Relaxed structures: amorphous P0.9Al0.1O2.4 on 4H-SiC

The learned potential PET-MAD made the insulator by melting and quenching. DFT then relaxed each cell, the stacks only partly.

A periodic stack with two interfaces, and hydrogen caps where the channel is cut (Al3C120H24O84P27Si120), relaxed in r2SCAN:
378
Lattice="9.2284 5.328 0 -9.2284 5.328 0 0 0 51.3361" pbc="T T T"
Si -6.126 5.347 0.035
Si 0.058 5.31 0.008
Si -3.102 5.353 0.006
Si 6.152 5.353 0.015
Si 1.542 8.027 0.035
Si -4.609 2.663 0.102
Si -1.557 2.653 0.112
C 4.598 4.439 0.496
C -1.538 9.754 0.533
C -0.019 1.762 0.624
C 1.551 4.413 0.65
C -7.685 4.484 0.614
C -1.534 4.458 0.555
C -3.046 7.119 0.612
C 0.026 7.079 0.644
C 3.082 7.105 0.622
C 3.075 1.783 0.654
C -4.607 4.431 0.659
C 6.144 7.096 0.72
Si -0.001 1.767 2.52
Si 3.074 1.777 2.523
Si -4.614 4.439 2.538
Si -1.537 4.45 2.508
Si 1.543 4.436 2.524
Si 4.608 4.436 2.488
Si -7.691 4.454 2.512
Si -3.066 7.107 2.503
Si 0.002 7.096 2.514
Si 3.075 7.101 2.522
Si -1.537 9.762 2.483
Si 6.151 7.099 2.569
C -1.538 0.888 3.142
C 1.538 0.888 3.142
C -6.152 3.552 3.142
C -3.076 3.552 3.142
C 0 3.552 3.142
C 3.076 3.552 3.142
C 6.152 3.552 3.142
C -4.614 6.216 3.142
C -1.538 6.216 3.142
C 1.538 6.216 3.142
C 4.614 6.216 3.142
C 0 8.88 3.142
Si -1.538 0.888 5.036
Si 1.538 0.888 5.036
Si -6.152 3.552 5.036
Si -3.076 3.552 5.036
Si 0 3.552 5.036
Si 3.076 3.552 5.036
Si 6.152 3.552 5.036
Si -4.614 6.216 5.036
Si -1.538 6.216 5.036
Si 1.538 6.216 5.036
Si 4.614 6.216 5.036
Si 0 8.88 5.036
C -3.076 1.776 5.666
C 0 1.776 5.666
C 3.076 1.776 5.666
C -7.69 4.44 5.666
C -4.614 4.44 5.666
C -1.538 4.44 5.666
C 1.538 4.44 5.666
C 4.614 4.44 5.666
C 7.69 4.44 5.666
C -3.076 7.104 5.666
C 0 7.104 5.666
C 3.076 7.104 5.666
Si -3.076 1.776 7.554
Si 0 1.776 7.554
Si 3.076 1.776 7.554
Si -7.69 4.44 7.554
Si -4.614 4.44 7.554
Si -1.538 4.44 7.554
Si 1.538 4.44 7.554
Si 4.614 4.44 7.554
Si 7.69 4.44 7.554
Si -3.076 7.104 7.554
Si 0 7.104 7.554
Si 3.076 7.104 7.554
C 0 0 8.178
C -4.614 2.664 8.178
C -1.538 2.664 8.178
C 1.538 2.664 8.178
C 4.614 2.664 8.178
C -6.152 5.328 8.178
C -3.076 5.328 8.178
C 0 5.328 8.178
C 3.076 5.328 8.178
C 6.152 5.328 8.178
C -1.538 7.992 8.178
C 1.538 7.992 8.178
Si 0 0 10.071
Si -4.614 2.664 10.071
Si -1.538 2.664 10.071
Si 1.538 2.664 10.071
Si 4.614 2.664 10.071
Si -6.152 5.328 10.071
Si -3.076 5.328 10.071
Si 0 5.328 10.071
Si 3.076 5.328 10.071
Si 6.152 5.328 10.071
Si -1.538 7.992 10.071
Si 1.538 7.992 10.071
C -3.076 1.776 10.702
C 0 1.776 10.702
C 3.076 1.776 10.702
C -7.69 4.44 10.702
C -4.614 4.44 10.702
C -1.538 4.44 10.702
C 1.538 4.44 10.702
C 4.614 4.44 10.702
C 7.69 4.44 10.702
C -3.076 7.104 10.702
C 0 7.104 10.702
C 3.076 7.104 10.702
H -3.076 1.776 11.772
H 0 1.776 11.772
H 3.076 1.776 11.772
H -7.69 4.44 11.772
H -4.614 4.44 11.772
H -1.538 4.44 11.772
H 1.538 4.44 11.772
H 4.614 4.44 11.772
H 7.69 4.44 11.772
H -3.076 7.104 11.772
H 0 7.104 11.772
H 3.076 7.104 11.772
H -3.076 1.776 15.632
H 0 1.776 15.632
H 3.076 1.776 15.632
H -7.69 4.44 15.632
H -4.614 4.44 15.632
H -1.538 4.44 15.632
H 1.538 4.44 15.632
H 4.614 4.44 15.632
H 7.69 4.44 15.632
H -3.076 7.104 15.632
H 0 7.104 15.632
H 3.076 7.104 15.632
C -3.076 1.776 16.702
C 0 1.776 16.702
C 3.076 1.776 16.702
C -7.69 4.44 16.702
C -4.614 4.44 16.702
C -1.538 4.44 16.702
C 1.538 4.44 16.702
C 4.614 4.44 16.702
C 7.69 4.44 16.702
C -3.076 7.104 16.702
C 0 7.104 16.702
C 3.076 7.104 16.702
Si 0 0 17.333
Si -4.614 2.664 17.333
Si -1.538 2.664 17.333
Si 1.538 2.664 17.333
Si 4.614 2.664 17.333
Si -6.152 5.328 17.333
Si -3.076 5.328 17.333
Si 0 5.328 17.333
Si 3.076 5.328 17.333
Si 6.152 5.328 17.333
Si -1.538 7.992 17.333
Si 1.538 7.992 17.333
C 0 0 19.227
C -4.614 2.664 19.227
C -1.538 2.664 19.227
C 1.538 2.664 19.227
C 4.614 2.664 19.227
C -6.152 5.328 19.227
C -3.076 5.328 19.227
C 0 5.328 19.227
C 3.076 5.328 19.227
C 6.152 5.328 19.227
C -1.538 7.992 19.227
C 1.538 7.992 19.227
Si -3.076 1.776 19.85
Si 0 1.776 19.85
Si 3.076 1.776 19.85
Si -7.69 4.44 19.85
Si -4.614 4.44 19.85
Si -1.538 4.44 19.85
Si 1.538 4.44 19.85
Si 4.614 4.44 19.85
Si 7.69 4.44 19.85
Si -3.076 7.104 19.85
Si 0 7.104 19.85
Si 3.076 7.104 19.85
C -3.076 1.776 21.738
C 0 1.776 21.738
C 3.076 1.776 21.738
C -7.69 4.44 21.738
C -4.614 4.44 21.738
C -1.538 4.44 21.738
C 1.538 4.44 21.738
C 4.614 4.44 21.738
C 7.69 4.44 21.738
C -3.076 7.104 21.738
C 0 7.104 21.738
C 3.076 7.104 21.738
Si -1.538 0.888 22.369
Si 1.538 0.888 22.369
Si -6.152 3.552 22.369
Si -3.076 3.552 22.369
Si 0 3.552 22.369
Si 3.076 3.552 22.369
Si 6.152 3.552 22.369
Si -4.614 6.216 22.369
Si -1.538 6.216 22.369
Si 1.538 6.216 22.369
Si 4.614 6.216 22.369
Si 0 8.88 22.369
C -1.538 0.888 24.262
C 1.538 0.888 24.262
C -6.152 3.552 24.262
C -3.076 3.552 24.262
C 0 3.552 24.262
C 3.076 3.552 24.262
C 6.152 3.552 24.262
C -4.614 6.216 24.262
C -1.538 6.216 24.262
C 1.538 6.216 24.262
C 4.614 6.216 24.262
C 0 8.88 24.262
Si 1.538 4.438 24.825
Si -3.075 1.78 24.877
Si 0.003 1.779 24.867
Si 3.074 1.775 24.873
Si -7.681 4.438 24.891
Si -4.613 4.427 24.888
Si -1.545 4.441 24.896
Si 4.615 4.433 24.902
Si 7.687 4.444 24.906
Si -3.069 7.105 24.89
Si 0 7.097 24.878
Si 3.063 7.106 24.893
C 1.534 4.429 26.658
C -3.076 1.788 26.77
C 0.008 1.793 26.752
C 3.071 1.775 26.752
C -7.668 4.439 26.797
C -4.612 4.401 26.785
C -1.553 4.444 26.836
C -3.055 7.114 26.78
C -0.006 7.082 26.766
C 3.034 7.101 26.82
C 4.615 4.432 26.855
C 7.692 4.461 26.852
Si 1.548 2.685 27.321
Si 0.026 5.294 27.335
Si 3.025 5.301 27.33
Si 0.044 0.034 27.369
Si -1.522 2.655 27.384
Si -6.119 5.335 27.397
Si -3.106 5.341 27.414
Si 6.142 5.369 27.421
Si -4.611 7.945 27.406
Si 4.592 7.946 27.392
Si -1.513 7.985 27.416
Si 1.477 8.001 27.432
O 0.268 0.189 28.964
O -1.43 2.572 29.014
O 1.561 2.957 28.982
O 0.276 5.083 28.975
O 2.769 5.157 28.974
O -5.855 5.461 29.017
O -3.351 5.465 29.041
O -4.627 7.643 29.021
O 6.046 5.653 29.082
O 4.523 7.628 29.066
O -1.311 7.996 29.053
O 1.202 8.065 29.067
P 1.538 4.402 29.613
P -4.616 6.199 29.75
P 5.275 6.651 30.012
P -0.071 7.929 30.059
P -8.906 5.468 30.538
P -1.439 2.426 30.59
O -3.002 2.238 30.834
O -0.132 9.317 30.813
O -1.026 0.924 30.873
O -0.04 6.802 30.949
O 4.444 5.902 31.003
O 1.632 4.379 31.064
O -7.713 5.982 31.149
O -4.613 6.217 31.178
O -0.796 3.483 31.31
O 5.861 3.781 31.257
P 5.029 4.611 32.107
O -5.868 3.535 32.246
O 2.378 6.59 32.543
O 3.714 4.184 32.689
Al 2.092 4.918 32.737
P 2.469 8.036 33.044
O 5.769 5.557 33.124
O 0.94 8.559 33.258
O -2.017 5.131 33.458
O -1.079 0.673 33.892
O 1.018 4.552 33.996
P 6.905 5.045 34.213
O -2.219 8.934 34.19
O -2.051 2.869 34.555
O 2.585 7.925 34.66
P -2.146 4.525 34.8
O 0.291 6.788 34.9
P 0.976 8.197 34.858
P -1.398 1.637 35.225
P 0.64 5.257 35.342
O 6.574 5.915 35.502
O -3.332 4.78 35.636
O -0.803 4.734 35.679
O 0.521 9.194 35.792
O -0.386 1.787 36.235
O 1.616 5.191 36.405
O -2.511 1.63 40.782
O -1.053 4.505 41.03
O -6.324 4.463 41.61
O 0.109 7.042 41.7
O 2.647 1.739 41.878
P -2.471 1.645 42.219
P -5.792 5.915 42.335
P -0.755 4.108 42.374
O -4.327 5.93 42.458
O -1.654 8.679 42.637
O 0.836 3.865 42.667
P -0.208 8.006 42.724
O -1.624 2.842 42.9
O 5.266 6.837 42.901
O 0.708 9.282 42.881
O 3.147 5.127 42.967
O 7.525 5.786 42.96
P 2.343 9.225 42.97
O 5.473 4.422 43.334
O 2.728 7.914 43.474
P 7.026 4.449 43.643
O -1.102 5.089 43.606
P 1.959 4.299 43.716
O -6.503 5.216 43.743
P 4.497 5.662 43.702
O -0.279 7.398 44.216
O 1.214 5.474 44.508
O 2.42 3.25 44.604
P -0.294 5.9 44.694
O 7.425 4.295 45.028
O 4.33 5.918 45.119
O -1.944 1.961 45.408
O -0.795 5.766 46.052
P -1.618 1.9 46.8
O 7.98 5.779 47.448
O -0.603 2.829 47.455
O 1.225 0.895 47.624
O -4.667 6.173 47.588
O 0.282 9.204 47.592
O -3.036 2.064 47.697
O 1.756 4.174 47.762
O 1.193 6.554 47.875
Al 1.056 2.608 48.036
P -9.112 5.288 48.038
Al 0.24 7.825 48.647
P 1.52 5.338 48.681
P -4.626 6.182 49.024
P -3.107 1.882 49.199
O 2.772 5.446 49.648
O 9.164 5.358 49.61
O -1.24 7.826 49.634
O -4.377 2.569 49.745
O 1.41 2.552 49.744
O 0.274 5.183 49.68
O -5.869 5.458 49.738
O -3.364 5.454 49.705
O 6.103 5.727 49.675
O -4.619 7.641 49.697
O -1.838 2.55 49.794
O 1.509 8.146 49.799
Si -1.475 7.944 51.229
Si 0.003 0.004 51.278
Si 1.526 2.635 51.325
Si 3.018 5.342 51.306
Si -4.612 7.944 51.329

A periodic stack with two interfaces, and hydrogen caps where the channel is cut (Al3C120H24O84P27Si120), relaxed in r2SCAN:
378
Lattice="9.2284 5.328 0 -9.2284 5.328 0 0 0 51.0336" pbc="T T T"
Si 3.026 5.345 -0.003
Si 6.225 5.304 0.004
Si 9.202 5.314 0.031
Si 4.619 7.893 0.035
Si -3.076 5.342 0.061
Si 0.007 5.34 0.067
Si -1.569 8.023 0.07
Si 1.548 8.027 0.058
C -0.037 1.777 0.559
C -4.583 4.391 0.636
C -1.53 4.447 0.591
C 1.529 4.415 0.631
C -7.649 4.486 0.566
C 4.604 4.48 0.56
C -6.154 7.087 0.575
C -3.098 7.123 0.636
C -0.008 7.124 0.621
C 3.038 7.092 0.661
C 6.167 7.065 0.672
C -1.514 9.755 0.733
Si -0.013 1.775 2.486
Si -4.611 4.43 2.515
Si -1.537 4.436 2.505
Si 1.539 4.432 2.522
Si -7.677 4.455 2.498
Si 4.611 4.453 2.489
Si -6.153 7.095 2.489
Si -3.082 7.11 2.519
Si -0.003 7.109 2.524
Si 3.072 7.097 2.531
Si 6.159 7.093 2.52
Si -1.535 9.768 2.56
C -1.538 0.888 3.142
C 1.538 0.888 3.142
C -6.152 3.552 3.142
C -3.076 3.552 3.142
C 0 3.552 3.142
C 3.076 3.552 3.142
C 6.152 3.552 3.142
C -4.614 6.216 3.142
C -1.538 6.216 3.142
C 1.538 6.216 3.142
C 4.614 6.216 3.142
C 0 8.88 3.142
Si -1.538 0.888 5.036
Si 1.538 0.888 5.036
Si -6.152 3.552 5.036
Si -3.076 3.552 5.036
Si 0 3.552 5.036
Si 3.076 3.552 5.036
Si 6.152 3.552 5.036
Si -4.614 6.216 5.036
Si -1.538 6.216 5.036
Si 1.538 6.216 5.036
Si 4.614 6.216 5.036
Si 0 8.88 5.036
C -3.076 1.776 5.666
C 0 1.776 5.666
C 3.076 1.776 5.666
C -7.69 4.44 5.666
C -4.614 4.44 5.666
C -1.538 4.44 5.666
C 1.538 4.44 5.666
C 4.614 4.44 5.666
C 7.69 4.44 5.666
C -3.076 7.104 5.666
C 0 7.104 5.666
C 3.076 7.104 5.666
Si -3.076 1.776 7.554
Si 0 1.776 7.554
Si 3.076 1.776 7.554
Si -7.69 4.44 7.554
Si -4.614 4.44 7.554
Si -1.538 4.44 7.554
Si 1.538 4.44 7.554
Si 4.614 4.44 7.554
Si 7.69 4.44 7.554
Si -3.076 7.104 7.554
Si 0 7.104 7.554
Si 3.076 7.104 7.554
C 0 0 8.178
C -4.614 2.664 8.178
C -1.538 2.664 8.178
C 1.538 2.664 8.178
C 4.614 2.664 8.178
C -6.152 5.328 8.178
C -3.076 5.328 8.178
C 0 5.328 8.178
C 3.076 5.328 8.178
C 6.152 5.328 8.178
C -1.538 7.992 8.178
C 1.538 7.992 8.178
Si 0 0 10.071
Si -4.614 2.664 10.071
Si -1.538 2.664 10.071
Si 1.538 2.664 10.071
Si 4.614 2.664 10.071
Si -6.152 5.328 10.071
Si -3.076 5.328 10.071
Si 0 5.328 10.071
Si 3.076 5.328 10.071
Si 6.152 5.328 10.071
Si -1.538 7.992 10.071
Si 1.538 7.992 10.071
C -3.076 1.776 10.702
C 0 1.776 10.702
C 3.076 1.776 10.702
C -7.69 4.44 10.702
C -4.614 4.44 10.702
C -1.538 4.44 10.702
C 1.538 4.44 10.702
C 4.614 4.44 10.702
C 7.69 4.44 10.702
C -3.076 7.104 10.702
C 0 7.104 10.702
C 3.076 7.104 10.702
H -3.076 1.776 11.772
H 0 1.776 11.772
H 3.076 1.776 11.772
H -7.69 4.44 11.772
H -4.614 4.44 11.772
H -1.538 4.44 11.772
H 1.538 4.44 11.772
H 4.614 4.44 11.772
H 7.69 4.44 11.772
H -3.076 7.104 11.772
H 0 7.104 11.772
H 3.076 7.104 11.772
H -3.076 1.776 15.632
H 0 1.776 15.632
H 3.076 1.776 15.632
H -7.69 4.44 15.632
H -4.614 4.44 15.632
H -1.538 4.44 15.632
H 1.538 4.44 15.632
H 4.614 4.44 15.632
H 7.69 4.44 15.632
H -3.076 7.104 15.632
H 0 7.104 15.632
H 3.076 7.104 15.632
C -3.076 1.776 16.702
C 0 1.776 16.702
C 3.076 1.776 16.702
C -7.69 4.44 16.702
C -4.614 4.44 16.702
C -1.538 4.44 16.702
C 1.538 4.44 16.702
C 4.614 4.44 16.702
C 7.69 4.44 16.702
C -3.076 7.104 16.702
C 0 7.104 16.702
C 3.076 7.104 16.702
Si 0 0 17.333
Si -4.614 2.664 17.333
Si -1.538 2.664 17.333
Si 1.538 2.664 17.333
Si 4.614 2.664 17.333
Si -6.152 5.328 17.333
Si -3.076 5.328 17.333
Si 0 5.328 17.333
Si 3.076 5.328 17.333
Si 6.152 5.328 17.333
Si -1.538 7.992 17.333
Si 1.538 7.992 17.333
C 0 0 19.227
C -4.614 2.664 19.227
C -1.538 2.664 19.227
C 1.538 2.664 19.227
C 4.614 2.664 19.227
C -6.152 5.328 19.227
C -3.076 5.328 19.227
C 0 5.328 19.227
C 3.076 5.328 19.227
C 6.152 5.328 19.227
C -1.538 7.992 19.227
C 1.538 7.992 19.227
Si -3.076 1.776 19.85
Si 0 1.776 19.85
Si 3.076 1.776 19.85
Si -7.69 4.44 19.85
Si -4.614 4.44 19.85
Si -1.538 4.44 19.85
Si 1.538 4.44 19.85
Si 4.614 4.44 19.85
Si 7.69 4.44 19.85
Si -3.076 7.104 19.85
Si 0 7.104 19.85
Si 3.076 7.104 19.85
C -3.076 1.776 21.738
C 0 1.776 21.738
C 3.076 1.776 21.738
C -7.69 4.44 21.738
C -4.614 4.44 21.738
C -1.538 4.44 21.738
C 1.538 4.44 21.738
C 4.614 4.44 21.738
C 7.69 4.44 21.738
C -3.076 7.104 21.738
C 0 7.104 21.738
C 3.076 7.104 21.738
Si -1.538 0.888 22.369
Si 1.538 0.888 22.369
Si -6.152 3.552 22.369
Si -3.076 3.552 22.369
Si 0 3.552 22.369
Si 3.076 3.552 22.369
Si 6.152 3.552 22.369
Si -4.614 6.216 22.369
Si -1.538 6.216 22.369
Si 1.538 6.216 22.369
Si 4.614 6.216 22.369
Si 0 8.88 22.369
C -1.538 0.888 24.262
C 1.538 0.888 24.262
C -6.152 3.552 24.262
C -3.076 3.552 24.262
C 0 3.552 24.262
C 3.076 3.552 24.262
C 6.152 3.552 24.262
C -4.614 6.216 24.262
C -1.538 6.216 24.262
C 1.538 6.216 24.262
C 4.614 6.216 24.262
C 0 8.88 24.262
Si 3.079 7.1 24.831
Si -3.069 1.778 24.902
Si 0.003 1.774 24.916
Si 3.076 1.776 24.893
Si -7.69 4.444 24.886
Si -4.614 4.445 24.887
Si -1.537 4.442 24.856
Si 1.535 4.434 24.912
Si 4.608 4.431 24.898
Si 7.685 4.442 24.885
Si -3.07 7.103 24.936
Si -0.007 7.099 24.897
C -1.539 4.45 26.68
C -6.151 7.1 26.733
C 3.085 7.093 26.672
C -3.066 1.784 26.836
C 0.001 1.771 26.826
C -4.617 4.444 26.776
C 1.525 4.438 26.841
C 4.6 4.424 26.802
C 7.673 4.455 26.765
C -0.005 7.096 26.819
C 1.533 9.76 26.78
C -3.051 7.102 26.893
Si -4.627 2.675 27.306
Si 3.071 5.335 27.338
Si 1.558 7.976 27.277
Si -1.509 2.73 27.421
Si -6.153 5.346 27.422
Si -3.054 5.273 27.403
Si -0.05 5.293 27.413
Si 6.127 5.317 27.388
Si -0.01 10.647 27.392
Si 1.563 2.634 27.481
Si -4.643 7.957 27.488
Si -1.51 8.043 27.456
O 1.793 7.813 28.946
O -1.42 3.06 28.995
O -2.928 4.924 29.009
O -0.292 5.192 29.047
O 5.997 5.165 29.028
O -6.155 5.43 29.017
O 3.095 5.677 29.028
O 4.309 7.899 28.971
O -0.076 10.493 29.043
O 1.699 2.546 29.073
O -4.786 7.874 29.084
O -1.3 8.33 29.093
P 3.069 7.156 29.488
P -1.569 4.558 29.831
Al -6.171 7.018 29.794
P -0.557 9.361 30.045
P 6.236 5.558 30.518
O -1.736 6.072 30.627
O 6.148 6.96 30.835
O 7.559 4.797 30.879
O 0.446 8.833 30.943
O 3.126 7.266 31.003
O -1.485 3.777 31.147
O 5.13 4.706 31.317
O -6.174 6.743 31.525
O -3.918 5.831 31.743
O 1.523 5.51 31.99
P -2.401 6.414 31.991
P 2.524 6.493 32.293
O -2.425 7.831 32.312
O -5.881 4.408 32.422
P -5.27 6.018 32.506
P -1.776 3.786 32.848
P 4.764 4.742 32.863
O -1.779 5.456 33.036
O 3.873 6.112 33.004
O -3.163 3.351 33.058
O 2.043 7.763 33.129
O 4.062 3.585 33.343
O -0.565 3.243 33.44
O 6.086 5.227 33.587
P 2.739 9.062 33.636
O -5.272 6.278 33.934
O -7.592 4.574 34.312
O -5.483 3.307 34.732
O -1.306 9.175 34.77
P 6.81 4.743 34.946
O 0.61 1.256 35.482
P -7.756 5.458 35.674
O 7.073 6.096 35.803
O 5.54 4.454 35.931
O 2.212 6.881 35.858
O 4.797 6.897 35.991
P 3.443 7.626 35.983
O -6.286 5.633 36.348
P 5.773 5.848 36.726
O 1.18 9.653 36.815
O -5.703 3.302 37.212
O 3.07 4.25 37.445
P -6.608 4.58 37.541
O -1.313 3.809 37.76
O -1.785 8.769 37.89
O 5.754 5.948 38.16
O -1.295 6.316 38.214
O 0.846 5.154 38.309
P -0.711 4.869 38.52
P 2.188 4.342 38.578
P -1.155 7.804 38.747
O -6.523 4.979 38.92
O 0.398 7.998 39.201
O 1.714 3.037 39.426
O 2.753 4.963 39.971
O -0.876 4.705 40.096
O -1.534 7.729 40.33
P 2.291 3.655 40.83
P 0.017 7.938 40.793
O 0.515 6.483 41.216
P -0.235 5.098 41.5
O 3.233 2.914 41.62
O 1.009 4.123 41.647
O 0.409 8.999 41.677
O -1.157 5.069 42.602
O 6.245 5.127 45.073
P 5.985 5.157 46.495
O 4.921 4.157 47.023
O 5.752 6.525 47.147
O 2.407 8.954 47.19
O 0.141 1.97 47.291
O 2.688 2.355 47.257
O 7.354 4.597 47.278
O -4.252 6.391 47.43
O 1.229 4.282 47.515
O 1.341 6.665 47.544
Al 4.347 2.692 47.699
O -3.962 3.966 47.688
P 1.314 2.641 47.8
O -0.085 8.708 47.779
P 1.367 8.286 47.933
Al -3.348 2.42 48.342
P -4.285 5.243 48.401
P 1.371 5.452 48.48
P -1.332 9.609 48.679
O -5.623 5.27 49.297
O 2.66 5.375 49.337
O -1.907 2.703 49.356
O 1.453 2.667 49.383
O 4.517 2.785 49.412
O 6.606 5.135 49.448
O 0.144 5.449 49.421
O -0.193 10.453 49.412
O -3.133 5.456 49.455
O 4.591 7.574 49.513
O 1.628 8.086 49.471
O -1.641 8.243 49.455
Si -1.619 2.66 50.934
Si 1.516 2.633 51.02
Si 4.592 2.7 50.986
Si -6.034 5.312 50.957
